Relaxed structures: Hg0.5Cd0.5S/Cd0.125Mg0.875S0.9375Se0.0625 on Hg0.5Cd0.5S(110)

Each layer is strained to the substrate's lattice, and an alloy is one quasirandom cell.

Bulk Hg0.5Cd0.5S, strained in its (110) plane (8 Cd, 8 Hg and 16 S atoms), relaxed in r2SCAN+rVV10:
32
Lattice="8.3241 0 0 0 11.772 0 0 0 8.3224" pbc="T T T"
S 2.082 4.415 1.04
S 6.244 4.4 1.031
Hg 4.167 5.896 1.034
Hg 8.321 5.895 1.037
S 2.096 10.301 1.025
S 6.223 10.284 1.039
Cd 4.165 11.77 1.036
Hg 8.317 11.761 1.032
S 4.161 1.439 3.123
S -0.001 1.452 3.132
Hg 2.084 2.934 3.124
Hg 6.238 2.935 3.128
S 4.179 7.359 3.135
S 8.313 7.377 3.121
Hg 2.089 8.84 3.128
Cd 6.24 8.84 3.125
S 2.091 4.429 5.2
S 6.228 4.415 5.217
Cd 4.164 5.891 5.203
Hg 8.317 5.894 5.206
S 2.083 10.317 5.222
S 6.243 10.301 5.201
Cd 4.168 11.765 5.208
Cd 8.32 11.761 5.205
S 4.181 1.456 7.282
S 8.31 1.47 7.265
Hg 2.087 2.933 7.277
Cd 6.242 2.938 7.28
S 4.162 7.373 7.263
S 8.322 7.39 7.283
Cd 2.085 8.831 7.28
Cd 6.237 8.835 7.277

Bulk Cd0.125Mg0.875S0.9375Se0.0625, strained in its (110) plane (2 Cd, 14 Mg, 15 S and 1 Se atoms), relaxed in r2SCAN+rVV10:
32
Lattice="8.3241 0 0 0 11.772 0 0 0 7.8294" pbc="T T T"
S 2.141 4.437 1.033
S 6.178 4.393 0.981
Cd 8.306 5.831 0.986
Mg 4.176 5.866 0.98
S 2.084 10.322 0.98
S 6.243 10.332 0.985
Mg 0.001 11.735 0.993
Mg 4.164 11.736 0.995
S 4.165 1.502 2.936
S 8.317 1.519 2.922
Mg 6.233 2.901 2.936
S 4.182 7.379 2.929
Mg 2.088 8.741 2.882
Mg 6.229 8.825 2.937
Mg 2.084 2.896 2.952
S 8.302 7.428 2.983
S 2.081 4.493 4.839
Mg 4.229 0.005 4.891
Mg 8.264 0.023 4.878
S 6.245 4.444 4.881
Mg 4.175 5.867 4.89
Mg 8.312 5.867 4.891
Se 2.084 10.343 4.887
S 6.246 10.333 4.89
Cd 2.094 2.882 6.834
Mg 6.244 2.939 6.836
S 8.304 7.42 6.809
S 4.242 1.461 6.863
S 8.259 1.474 6.864
S 4.175 7.375 6.856
Mg 2.084 8.757 6.898
Mg 6.229 8.827 6.852

A superlattice of the two layers (20 Cd, 16 Hg, 28 Mg, 62 S and 2 Se atoms), relaxed in r2SCAN:
128
Lattice="8.3241 0 0 0 11.772 0 0 0 32.3037" pbc="T T T"
S 2.084 4.412 1.037
S 6.242 4.37 0.993
Hg 4.178 5.903 0.994
Hg 8.311 5.89 1.01
S 6.221 10.227 0.984
S 2.097 10.257 0.991
Cd 4.169 11.748 1.003
Hg 8.312 11.736 0.981
S -0.001 1.415 3.104
S 4.16 1.408 3.105
Hg 2.081 2.91 3.114
Hg 6.24 2.911 3.103
S 4.181 7.335 3.125
S 8.313 7.355 3.111
Hg 2.092 8.824 3.119
Cd 6.24 8.826 3.106
S 2.088 4.402 5.196
S 6.227 4.386 5.201
Cd 4.163 5.866 5.197
Hg 8.315 5.87 5.2
S 2.083 10.295 5.219
S 6.243 10.279 5.192
Cd 4.168 11.747 5.203
Cd 8.321 11.741 5.196
S 4.183 1.437 7.283
S 8.31 1.447 7.267
Hg 2.087 2.913 7.283
Cd 6.244 2.923 7.28
S 4.163 7.348 7.265
S 8.321 7.368 7.282
Cd 2.085 8.809 7.282
Cd 6.236 8.818 7.276
S 2.082 4.394 9.374
S 6.244 4.38 9.361
Hg 4.168 5.881 9.37
Hg 8.321 5.877 9.367
S 2.096 10.28 9.354
S 6.22 10.263 9.369
Hg 8.316 11.743 9.365
Cd 4.163 11.757 9.368
S 4.161 1.42 11.462
S 8.323 1.43 11.476
Hg 2.082 2.917 11.466
Hg 6.239 2.919 11.464
S 4.18 7.333 11.484
S 8.314 7.352 11.458
Hg 2.09 8.819 11.461
Cd 6.24 8.822 11.461
Hg 8.316 5.872 13.549
S 6.242 10.278 13.544
S 2.09 4.396 13.561
S 6.226 4.385 13.567
Cd 4.162 5.876 13.568
S 2.084 10.297 13.555
Cd 4.168 11.749 13.553
Cd 8.32 11.747 13.562
Hg 2.09 2.889 15.641
Cd 6.241 2.902 15.635
S 8.322 7.387 15.625
Cd 2.098 8.833 15.63
Cd 6.225 8.839 15.644
S 4.184 1.39 15.664
S 8.309 1.408 15.67
S 4.163 7.328 15.667
Cd 8.317 5.846 17.648
Mg 4.169 5.874 17.638
S 6.178 4.442 17.671
S 2.144 4.457 17.691
S 2.083 10.386 17.666
S 6.242 10.392 17.689
Mg 0.002 11.753 17.665
Mg 4.161 11.754 17.667
Mg 2.09 8.774 19.527
S 4.172 1.536 19.587
S 8.312 1.546 19.58
Mg 2.086 2.916 19.597
Mg 6.236 2.936 19.601
S 4.177 7.403 19.569
S 8.31 7.457 19.636
Mg 6.233 8.831 19.59
Mg 4.233 0.024 21.528
Mg 8.254 0.028 21.525
S 2.08 4.515 21.478
S 6.244 4.468 21.545
Mg 4.173 5.888 21.526
Mg 8.314 5.887 21.534
S 6.24 10.341 21.54
Se 2.085 10.366 21.535
S 8.312 7.44 23.448
S 4.24 1.469 23.504
S 8.253 1.482 23.504
Cd 2.09 2.896 23.471
Mg 6.239 2.944 23.489
S 4.174 7.391 23.492
Mg 2.089 8.777 23.541
Mg 6.233 8.83 23.494
Mg 4.178 5.884 25.443
S 6.177 4.413 25.451
S 2.145 4.456 25.498
Cd 8.308 5.854 25.458
S 2.083 10.34 25.452
S 6.242 10.336 25.453
Mg 4.167 11.74 25.461
Mg 8.32 11.74 25.455
S 4.169 1.522 27.39
S 8.314 1.534 27.377
Mg 2.086 2.915 27.411
Mg 6.235 2.928 27.406
S 4.178 7.406 27.38
Mg 2.091 8.781 27.365
Mg 6.233 8.833 27.405
S 8.309 7.454 27.457
Mg 4.232 0.029 29.345
Mg 8.255 0.028 29.329
S 2.081 4.526 29.281
S 6.242 4.474 29.345
Mg 4.172 5.883 29.327
Mg 8.313 5.882 29.354
S 6.241 10.35 29.35
Se 2.084 10.373 29.375
S 8.251 1.544 31.249
S 4.174 7.442 31.233
S 4.24 1.529 31.278
Cd 2.089 2.923 31.278
Mg 6.24 2.972 31.297
S 8.309 7.442 31.253
Mg 6.244 8.821 31.291
Mg 2.075 8.757 31.364
